Relaxed surfaces of FeSnIr (F-43m)

Miller indices refer to the conventional cell with roughly a = 6.1 Å. A slab's termination, or an adsorbate's site, needn't be the most stable one. Unless it was free, the lattice is the bulk crystal's, which may come from another functional.

A (111) slab (4 Fe, 4 Ir and 4 Sn atoms, net moment 12.6 μB), relaxed in r2SCAN with the first 6 atoms held:
12
Lattice="4.2822 0 0 -2.1411 3.7085 0 0 0 26.5573" pbc="T T F"
Sn 2.141 1.236 10.656
Ir 0 0 11.53
Fe 0 2.472 12.405
Sn 0 0 14.153
Ir 0 2.472 15.027
Fe 2.141 1.236 15.901
Sn 0 2.472 7.233
Ir 2.141 1.236 8.065
Fe 0 0 8.881
Sn 0 2.472 17.659
Ir 2.141 1.236 18.517
Fe 0 0 19.137

A (110) slab (5 Fe, 5 Ir and 5 Sn atoms, net moment 16.9 μB), relaxed in r2SCAN:
15
Lattice="4.2822 0 0 0 6.0559 0 0 0 22.8843" pbc="T T F"
Sn 0 3.083 6.998
Fe 0 0.093 7.303
Ir 2.141 1.537 7.278
Fe 2.141 2.972 9.276
Ir 0 4.508 9.262
Sn 2.141 6.006 9.335
Ir 2.141 1.495 11.442
Sn 0 3.017 11.442
Fe 0 6.023 11.442
Sn 2.141 6.006 13.55
Fe 2.141 2.972 13.609
Ir 0 4.508 13.623
Fe 0 0.093 15.582
Ir 2.141 1.537 15.607
Sn 0 3.083 15.887

A (331) slab (8 Fe, 8 Ir and 8 Sn atoms, net moment 27 μB), relaxed in r2SCAN with the first 10 atoms held:
24
Lattice="4.2822 0 0 2.1411 9.3328 0 0 0 24.7399" pbc="T T F"
Ir 2.141 8.35 10.286
Fe 4.282 6.877 10.633
Sn 4.282 3.93 11.328
Ir 2.141 2.456 11.675
Fe 4.282 0.982 12.023
Sn 2.141 7.368 12.717
Ir 4.282 5.894 13.065
Fe 2.141 4.421 13.412
Sn 2.141 1.474 14.107
Ir 0 0 14.454
Sn 4.281 2.922 7.219
Ir 2.14 1.472 7.603
Fe 4.282 0.09 7.987
Sn 2.14 6.403 8.482
Ir 4.281 4.924 8.923
Fe 2.14 3.432 9.203
Sn 2.141 0.484 9.987
Fe 4.282 7.865 14.769
Sn 4.282 4.91 15.509
Ir 2.14 3.474 15.828
Fe 4.281 1.999 16.032
Sn 2.14 8.648 17.048
Ir 4.281 7.018 17.054
Fe 2.14 5.685 17.284
